Relaxed surfaces of SmF3 (Pnma)

Miller indices refer to the conventional cell with roughly a = 6.7 Å, b = 7.0 Å, c = 4.4 Å. A slab's termination, or an adsorbate's site, needn't be the most stable one. Unless it was free, the lattice is the bulk crystal's, which may come from another functional.

A (101) slab (36 F and 12 Sm atoms), relaxed in r2SCAN:
48
Lattice="7.0226 0 0 0 7.9555 0 0 0 26.8522" pbc="T T F"
F 1.756 2.313 7.849
F 1.756 6.254 8.383
F 3.889 0.065 8.652
F 6.645 0.065 8.652
Sm 1.756 4.151 9.116
F 4.005 4.759 9.347
F 6.528 4.759 9.347
Sm 1.756 0.444 9.362
Sm 5.267 6.79 9.934
F 0.354 2.398 9.975
F 3.157 2.398 9.975
Sm 5.267 3.105 10.551
F 0.446 6.91 10.797
F 3.066 6.91 10.797
F 5.267 0.799 11.233
F 1.756 4.474 11.371
F 5.267 5.12 11.735
F 1.756 0.949 11.935
F 3.98 2.747 12.45
F 6.554 2.747 12.45
Sm 1.756 6.651 12.699
Sm 1.756 2.95 13.188
F 3.974 7.21 13.251
F 6.56 7.21 13.251
F 0.463 4.872 13.601
F 3.048 4.872 13.601
Sm 5.267 1.177 13.664
Sm 5.267 5.431 14.153
F 0.468 1.38 14.402
F 3.043 1.38 14.402
F 5.267 3.177 14.917
F 1.756 6.962 15.117
F 5.267 7.608 15.481
F 1.756 3.328 15.619
F 3.957 5.172 16.055
F 6.577 5.172 16.055
Sm 1.756 1.022 16.302
F 3.865 1.729 16.877
F 6.669 1.729 16.877
Sm 1.756 5.293 16.919
Sm 5.267 3.683 17.491
F 0.494 7.323 17.506
F 3.017 7.323 17.506
Sm 5.267 7.931 17.736
F 0.378 4.062 18.2
F 3.133 4.062 18.2
F 5.267 5.828 18.469
F 5.267 1.814 19.003

A (010) slab (24 F and 8 Sm atoms), relaxed in r2SCAN:
32
Lattice="4.3845 0 0 0 6.6382 0 0 0 28.5957" pbc="T T F"
F 1.627 1.057 7.754
F 0.565 4.377 7.754
F 3.977 0.121 9
Sm 0.356 2.48 9.025
F 2.6 3.44 9
Sm 1.837 5.8 9.025
F 1.665 1.095 10.369
F 0.527 4.415 10.369
F 3.894 2.24 11.218
F 2.683 5.559 11.218
Sm 2.489 0.875 12.545
Sm 4.088 4.195 12.545
F 1.857 3.194 12.555
F 0.335 6.513 12.555
F 3.924 2.22 13.837
F 2.653 5.539 13.837
F 1.732 1.099 14.759
F 0.461 4.418 14.759
F 4.049 0.125 16.041
F 2.527 3.444 16.041
Sm 0.297 2.444 16.051
Sm 1.895 5.763 16.051
F 1.701 1.079 17.378
F 0.491 4.398 17.378
F 3.857 2.224 18.226
F 2.72 5.543 18.226
Sm 2.548 0.839 19.571
F 1.785 3.199 19.596
Sm 4.029 4.158 19.571
F 0.407 6.518 19.596
F 3.82 2.262 20.842
F 2.757 5.581 20.842

A (210) slab (48 F and 16 Sm atoms), relaxed in r2SCAN:
64
Lattice="4.3845 0 0 0 15.5349 0 0 0 26.8342" pbc="T T F"
F 2.304 2.619 7.757
F 4.273 10.386 7.757
F 0.113 4.542 8.148
F 1.661 6.923 8.08
F 2.079 12.31 8.148
F 0.531 14.69 8.08
Sm 2.333 4.744 8.874
Sm 4.244 12.512 8.874
Sm 1.776 0.83 8.986
Sm 0.416 8.597 8.986
F 3.78 6.624 9.631
F 2.797 14.391 9.631
F 3.989 1.323 9.743
F 2.588 9.09 9.743
F 1.624 2.9 10.168
F 0.568 10.667 10.168
F 3.769 4.193 10.743
F 2.807 11.961 10.743
F 1.743 5.776 10.988
F 0.449 13.543 10.988
F 1.697 0.555 11.247
F 0.495 8.322 11.247
Sm 0.212 2.331 11.904
Sm 4.008 6.195 11.919
Sm 1.981 10.098 11.904
Sm 2.569 13.963 11.919
F 3.933 0.204 12.601
F 2.644 7.971 12.601
F 2.463 2.737 12.817
F 4.114 10.505 12.817
F 0.393 4.321 13.119
F 1.799 12.089 13.119
F 2.585 5.607 13.715
F 3.992 13.374 13.715
F 0.27 7.191 14.017
F 1.922 14.958 14.017
F 0.452 1.957 14.234
F 1.741 9.724 14.234
Sm 1.816 3.733 14.915
Sm 2.404 7.597 14.93
Sm 0.376 11.5 14.915
Sm 4.173 15.365 14.93
F 2.687 1.606 15.587
F 3.889 9.373 15.587
F 3.936 4.152 15.847
F 2.641 11.92 15.847
F 1.577 5.735 16.091
F 0.615 13.502 16.091
F 3.816 7.028 16.667
F 2.76 14.796 16.667
F 0.396 0.838 17.091
F 1.797 8.605 17.091
F 1.587 3.304 17.203
F 0.605 11.071 17.203
Sm 2.609 1.331 17.848
Sm 3.968 9.098 17.848
Sm 0.141 5.184 17.96
Sm 2.052 12.951 17.96
F 2.305 5.386 18.687
F 4.271 13.153 18.687
F 3.854 3.005 18.754
F 2.723 10.773 18.754
F 0.111 7.309 19.077
F 2.081 15.077 19.077

A (111) slab (48 F and 16 Sm atoms), relaxed in r2SCAN:
64
Lattice="7.9555 0 0 2.4164 7.9184 0 0 0 28.3917" pbc="T T F"
F 3.318 1.332 7.734
F 7.866 3.586 8.115
F 3.495 7.74 8.349
F 5.814 6.021 8.365
Sm 1.323 1.99 8.803
F 3.192 3.549 8.822
F 9.525 5.802 8.939
Sm 4.839 1.855 9.267
Sm 3.803 5.735 9.446
F 7.149 1.46 9.74
F 5.543 3.929 9.721
Sm 7.47 5.297 9.774
F 7.701 7.67 10.07
F 2.876 1.279 10.39
F 8.983 3.557 10.461
F 5.552 6.352 10.94
F 3.179 7.364 10.969
F 5.211 2.003 11.503
F 3.443 4.54 11.543
F 8.914 5.95 11.616
Sm 6.777 0.301 11.952
F 7.013 4.209 12.05
F 0.722 1.681 12.2
Sm 2.486 0.105 12.452
Sm 1.332 3.91 12.731
F 3.083 2.324 12.961
Sm 4.999 3.692 13.149
F 7.185 7.67 13.068
F 5.233 5.988 13.55
F 2.824 7.405 13.563
F 6.524 1.926 13.651
F 3.09 4.62 14.161
F 8.694 5.613 14.231
F 2.844 0.388 14.74
F 1.004 2.828 14.828
F 6.551 4.245 14.842
Sm 6.786 6.541 15.243
F 4.599 2.563 15.324
F 8.702 7.908 15.431
Sm 2.497 6.323 15.661
Sm 6.882 2.209 15.939
F 0.691 0.633 16.192
F 4.771 6.024 16.342
Sm 2.591 2.014 16.439
F 2.871 4.283 16.775
F 8.342 5.693 16.849
F 4.157 0.311 16.889
F 8.605 2.868 17.423
F 6.233 3.88 17.452
F 2.801 6.675 17.93
F 6.491 1.036 18.002
F 4.083 2.563 18.322
Sm 4.314 4.935 18.617
F 2.219 0.854 18.651
F 6.241 6.303 18.671
Sm 7.981 4.498 18.946
Sm 4.529 0.459 19.125
F 2.26 4.43 19.452
Sm 8.045 0.324 19.588
F 8.592 6.684 19.569
F 8.289 2.492 20.043
F 5.97 4.212 20.026
F 3.919 6.647 20.277
F 6.05 0.982 20.658

A (121) slab (60 F and 20 Sm atoms), relaxed in r2SCAN:
80
Lattice="7.9555 0 0 -3.1226 10.1418 0 0 0 27.8381" pbc="T T F"
F 0.021 4.838 7.446
F 3.875 5.511 7.693
F 0.072 9.269 7.849
F -2.03 7.569 7.947
F 3.526 9.646 7.964
Sm 6.008 5.434 8.438
F 3.314 3.14 8.627
Sm 1.937 4.886 8.755
Sm -1.964 9.609 9.031
F 0.182 1.537 9.069
Sm 1.805 9.342 9.29
F 2.22 7.05 9.504
F 3.133 0.742 9.731
F 5.901 3.615 9.844
F -0.028 5.609 9.864
F 4.175 8.723 10.179
F -0.382 8.345 10.298
F 5.591 1.109 10.401
F 5.577 6.481 10.355
F 1.501 3.349 10.462
F 3.509 4.989 10.475
Sm 3.781 2.627 10.837
F 1.019 0.444 11.2
Sm -0.471 2.264 11.161
Sm 3.66 7.043 11.613
F 2.039 8.802 11.595
Sm -0.619 6.693 11.903
F -0.296 4.368 12.253
F 1.639 6.11 12.33
F 5.532 2.849 12.388
F -2.371 8.192 12.35
F 3.441 0.962 12.517
F 3.158 3.771 12.803
F 5.267 5.682 12.759
F 7.001 0.535 12.877
F 0.99 2.284 13.029
F -0.022 8.572 13.202
Sm 1.338 0.011 13.467
F 3.357 8.016 13.685
Sm 1.873 9.824 13.764
Sm 1.25 4.347 14.074
F -0.234 6.156 14.153
Sm 4.908 4.019 14.371
F 3.145 5.6 14.636
F 5.255 1.746 14.809
F 3.087 0.259 15.035
F -0.755 3.495 14.961
F -2.144 8.49 15.079
F 2.804 3.068 15.321
F 0.713 1.181 15.45
F 5.494 5.98 15.488
F 1.483 8.061 15.508
F 3.419 9.804 15.585
Sm 3.742 7.478 15.935
F 1.084 5.37 16.243
Sm -0.537 7.129 16.225
F 5.226 3.586 16.638
Sm 6.717 1.766 16.677
Sm 2.464 1.403 17.001
F 4.744 0.681 17.376
F 0.654 2.921 17.437
F -0.387 9.183 17.363
F 3.505 5.827 17.54
F 5.501 7.691 17.483
F -1.052 5.449 17.659
F 0.345 0.415 17.994
F 3.15 8.563 17.974
F 3.112 3.288 18.107
F 0.903 7.122 18.335
Sm 1.317 4.829 18.548
F 6.063 2.493 18.769
Sm 5.086 4.563 18.807
Sm 1.186 9.286 19.083
F 2.932 0.89 19.211
Sm 5.071 8.738 19.4
F -0.403 4.526 19.874
F 5.153 6.603 19.892
F 3.051 4.903 19.989
F -0.753 8.661 20.145
F 3.102 9.334 20.392

A (021) slab (48 F and 16 Sm atoms), relaxed in r2SCAN:
64
Lattice="6.6382 0 0 0 11.2345 0 0 0 27.8636" pbc="T T F"
F 4.124 10.564 8.127
F 0.286 0.368 8.174
Sm 2.385 0.484 8.956
F 5.717 3.912 9.069
F 1.495 9.591 9.353
F 4.471 1.505 9.635
F 2.116 2.705 9.61
F 2.991 5.067 9.561
Sm 5.657 10.627 9.836
Sm 0.844 4.683 10.156
F 4.51 8.324 10.4
F 0.951 0.553 10.699
F 3.431 10.677 10.659
Sm 4.184 3.519 10.802
F 0.996 6.891 10.861
F 5.478 5.521 11.076
Sm 2.374 8.742 11.392
F 0.029 9.279 11.384
F 6.471 3.026 11.459
F 5.485 0.39 11.948
F 2.209 4.36 11.903
F 3.104 1.782 12.282
Sm 5.67 7.452 12.381
F 3.386 6.841 12.49
F 4.217 9.3 12.735
Sm 0.823 1.321 12.874
F 2.051 10.574 12.917
F 4.413 4.231 13.093
F 1.098 8.206 13.286
F 0.214 5.699 13.518
Sm 4.115 0.124 13.8
F 5.503 2.037 13.895
F 1.135 3.32 13.968
Sm 2.523 5.233 14.063
F 6.424 10.893 14.345
F 5.54 8.385 14.578
F 2.225 1.127 14.77
F 4.587 6.018 14.947
Sm 5.815 4.036 14.99
F 2.421 7.292 15.129
F 3.252 9.75 15.373
Sm 0.969 9.14 15.482
F 3.535 3.576 15.581
F 1.154 4.967 15.915
F 4.429 0.998 15.961
F 0.167 2.331 16.405
F 6.609 7.313 16.48
Sm 4.265 7.85 16.471
F 1.16 11.071 16.787
F 5.642 9.701 17.003
Sm 2.455 1.838 17.062
F 5.687 4.805 17.165
F 3.207 5.914 17.204
F 2.128 8.268 17.464
Sm 5.794 0.675 17.708
Sm 0.981 5.965 18.028
F 2.167 3.852 18.229
F 3.647 0.29 18.303
F 4.522 2.652 18.253
F 5.143 7 18.511
F 0.921 1.445 18.795
Sm 4.253 4.873 18.907
F 6.353 4.989 19.689
F 2.514 6.028 19.736

A (112) slab (72 F and 24 Sm atoms), relaxed in r2SCAN:
96
Lattice="9.6635 0 0 -0.5434 10.5977 0 0 0 28.9627" pbc="T T F"
F 1.322 0.647 7.97
F 0.528 8.118 8.513
F 8.365 5.381 8.632
F 6.728 9.372 9.226
Sm 8.876 9.808 9.156
F 0.591 3.9 9.286
F 9.189 1.558 9.44
F 3.475 3.687 9.384
F 2.651 6.407 9.42
F 6.355 1.826 9.646
Sm 1.94 2.089 9.574
Sm 7.908 3.459 9.686
F 5.714 6.658 9.82
Sm 0.474 6.262 9.897
F 8.429 7.761 10.24
F 1.034 10.406 10.371
F 3.732 1.064 10.564
F 5.976 3.989 10.804
Sm 4.123 5.427 10.874
F 8.594 4.973 11.282
Sm 6.425 8.231 11.3
F 1.813 4.963 11.378
F 4.04 7.749 11.409
F 5.022 10.11 11.369
F 8.115 10.125 11.363
F 1.137 7.813 11.6
F 1.166 2.256 11.711
F 7.891 2.326 11.676
Sm 2.738 9.583 11.669
Sm 5.572 1.842 11.844
F 3.76 3.323 12.074
F 6 6.112 12.302
F 8.162 7.387 12.763
F 0.841 10.097 12.941
Sm 9.251 1.048 13.079
F 3.946 0.581 13.212
F 3.467 5.692 13.287
F 6.947 0.647 13.354
F 9.283 3.365 13.533
Sm 1.901 3.92 13.451
Sm 7.8 5.209 13.537
F 0.442 5.769 13.475
F 6.211 3.387 13.589
F 2.693 8.448 13.631
F 5.7 8.536 13.647
Sm 0.361 8.048 14.011
F 8.29 9.6 14.113
F 1.482 1.719 14.258
F 3.621 2.959 14.705
F 5.934 5.676 14.849
Sm 4.199 7.228 14.952
F 8.524 6.74 15.316
F 1.867 6.828 15.332
F 5.484 1.313 15.43
F 8.556 1.291 15.374
Sm 6.424 10.067 15.426
Sm 3.203 0.758 15.512
F 4.118 9.507 15.488
F 7.82 4.031 15.608
F 1.093 9.584 15.675
F 1.157 4.097 15.751
Sm 5.516 3.63 15.884
F 3.719 5.179 16.022
F 6.061 7.889 16.2
F 8.223 9.163 16.661
F 1.343 1.355 16.889
Sm 9.195 2.836 17.119
F 3.937 2.422 17.252
F 6.876 2.352 17.287
Sm 1.822 5.693 17.294
F 3.423 7.463 17.363
F 6.108 5.151 17.6
F 9.201 5.166 17.594
F 0.52 7.527 17.554
F 2.747 10.312 17.585
Sm 7.798 7.045 17.663
F 5.629 10.303 17.68
Sm 0.437 9.849 18.088
F 8.791 0.689 18.159
F 1.372 3.614 18.399
F 3.526 4.87 18.592
F 5.795 7.515 18.723
F 8.51 8.618 19.143
Sm 4.086 9.013 19.066
Sm 6.858 1.219 19.277
F 8.412 2.852 19.316
Sm 3.164 2.589 19.388
F 5.578 3.12 19.523
F 1.909 8.868 19.543
F 1.628 0.991 19.579
F 4.513 0.778 19.677
F 7.496 5.904 19.737
Sm 5.347 5.468 19.807
F 5.858 9.895 20.33
F 4.032 7.158 20.45
F 3.782 4.031 20.993
